Relaxed structures: I41/amd In2S3(001) on F-43m AlAs(100)

1 cell of In2S3(001) on 4 of AlAs(100), with [100] along [01-1]; the film is strained by +4.9% and +4.9% in the plane and −5.9% along its normal. The learned potential PET-MAD placed the film on the substrate, for up to three pairs of terminations. DFT then relaxed up to 6 Å on each side of the interface, with the rest of the substrate held and the rest of the film rigid, and the same atoms of each slab alone.

The strained slab of I41/amd In2S3(001) alone (24 In and 36 S atoms), relaxed in r2SCAN+rVV10:
60
Lattice="0 8.0146 0 -8.0146 0 0 0 0 34.56" pbc="T T F"
S -7.748 6.013 6.926
S -4.302 6.013 6.925
S -7.748 2.006 7.138
S -4.301 2.006 7.138
In -6.025 4.018 7.359
In -6.024 8.008 7.359
In -2.018 6.013 8.091
S -2.018 0.098 9.541
S -2.017 3.913 9.541
In -3.957 2.006 9.614
In -0.079 2.005 9.613
S -6.025 0.168 9.856
S -6.025 3.843 9.856
In -6.024 6.013 11.06
S -3.852 2.006 12.112
S -0.18 2.006 12.111
In -2.015 0.175 12.164
In -2.015 3.837 12.164
S -3.808 6.013 12.206
S -0.224 6.014 12.207
S -2.016 4.221 14.701
In -7.854 6.013 14.745
In -4.194 6.012 14.743
S -2.017 7.806 14.701
S -6.024 4.177 14.797
S -6.024 7.85 14.795
In -2.017 2.005 15.891
S -7.919 2.007 17.229
S -4.128 2.007 17.231
In -6.024 0.004 17.276
In -6.022 4.011 17.278
S -7.919 6.014 17.324
S -4.128 6.015 17.323
In -2.017 6.013 18.662
S -6.025 0.17 19.757
In -7.855 2.006 19.809
In -4.194 2.005 19.811
S -6.024 3.843 19.758
S -2.017 0.214 19.853
S -2.017 3.799 19.853
S -3.808 2.006 22.347
S -0.223 2.006 22.346
In -2.015 4.184 22.39
S -3.852 6.014 22.442
S -0.179 6.013 22.443
In -2.014 7.844 22.391
In -6.023 2.005 23.538
S -6.024 4.186 24.694
S -6.024 7.84 24.698
In -3.942 6.013 24.94
In -0.092 6.01 24.942
S -2.019 4.103 25.012
S -2.016 7.922 25.014
In -2.018 2.006 26.469
In -6.026 0.015 27.191
In -6.025 3.996 27.187
S -7.748 6.014 27.416
S -4.305 6.012 27.414
S -7.749 2.003 27.633
S -4.299 2.002 27.635

The interface (28 Al, 28 As, 24 In and 36 S atoms), relaxed in r2SCAN+rVV10:
116
Lattice="0 8.0146 0 -8.0146 0 0 0 0 56" pbc="T T F"
As -2.001 3.984 7.167
As -6.008 7.992 7.167
Al -4.533 0.002 8.964
Al -3.483 4.006 8.96
Al -0.526 4.009 8.964
Al -7.49 8.014 8.96
As -8.011 2.005 10.276
As -4.007 2.004 10.279
As -4.003 6.012 10.276
As 0 6.012 10.279
Al -6.011 2.027 11.707
Al -2.003 1.98 11.705
Al -6.01 5.987 11.705
Al -2.004 6.035 11.707
As -6.011 0 13.116
As -2.004 0 13.116
As -6.011 4.007 13.116
As -2.004 4.007 13.116
Al -4.007 0 14.533
Al 0 0 14.533
Al -4.007 4.007 14.533
Al 0 4.007 14.533
As -4.007 2.004 15.95
As 0 2.004 15.95
As -4.007 6.011 15.95
As 0 6.011 15.95
Al -6.011 2.004 17.367
Al -2.004 2.004 17.367
Al -6.011 6.011 17.367
Al -2.004 6.011 17.367
As -6.011 0 18.784
As -2.004 0 18.784
As -6.011 4.007 18.784
As -2.004 4.007 18.784
Al -4.007 0 20.2
Al 0 0 20.2
Al -4.007 4.007 20.2
Al 0 4.007 20.2
As -4 2.007 21.582
As -0.009 1.984 21.618
As -4.03 6.017 21.611
As 0.001 6.035 21.666
Al -5.99 2.012 22.988
Al -2.03 1.965 23.024
Al -2.057 6.144 23.049
Al -5.985 5.971 23.096
As -1.939 4.048 24.261
As -5.983 0.042 24.405
As -5.952 3.916 24.514
As -2.228 0.081 24.624
Al -0.022 0.132 25.693
Al -3.796 3.792 25.754
Al -0.068 4.04 25.792
Al -4.316 8.003 26.214
S -7.805 6.128 26.738
As -3.897 5.797 27.096
As -7.709 2.026 27.262
In -3.51 2.705 28.193
S -5.003 0.727 28.276
S -1.42 0.95 28.385
In -1.74 6.149 28.562
S -5.005 4.888 28.841
In -7.496 4.831 29.573
S -6.838 2.721 30.812
S -2.945 2.729 30.781
S -6.941 7.088 30.841
In -4.83 0.612 30.898
In -0.811 1.024 30.892
S -2.784 6.993 30.862
In -2.964 4.845 32.207
S -5.112 0.896 33.357
S -0.769 0.896 33.358
In -6.947 2.727 33.41
In -6.947 7.08 33.41
S -5.156 4.904 33.453
S -0.726 4.903 33.452
S -6.948 3.111 35.947
S -6.949 6.696 35.947
S -2.942 3.067 36.043
In -4.771 4.903 35.991
In -1.112 4.902 35.989
S -2.941 6.74 36.041
In -6.949 0.895 37.137
S -4.837 0.897 38.475
S -1.045 0.898 38.477
In -2.94 2.901 38.523
In -2.941 6.909 38.522
S -4.837 4.905 38.57
S -1.045 4.905 38.569
In -6.949 4.904 39.908
S -2.941 2.733 41.004
S -2.942 7.074 41.003
In -4.772 0.897 41.055
In -1.111 0.895 41.057
S -6.949 2.689 41.099
S -6.949 7.119 41.099
S -5.155 0.897 43.592
S -0.726 0.897 43.593
In -6.947 3.075 43.636
In -6.946 6.734 43.637
S -5.111 4.903 43.689
S -0.769 4.904 43.688
In -2.94 0.896 44.783
S -2.942 3.076 45.94
S -2.941 6.73 45.944
In -5.025 4.9 46.188
In -0.86 4.904 46.186
S -6.952 2.993 46.258
S -6.948 6.812 46.26
In -6.95 0.896 47.715
In -2.942 2.886 48.432
In -2.943 6.92 48.437
S -4.665 4.905 48.661
S -1.222 4.903 48.66
S -4.667 0.893 48.879
S -1.216 0.892 48.881
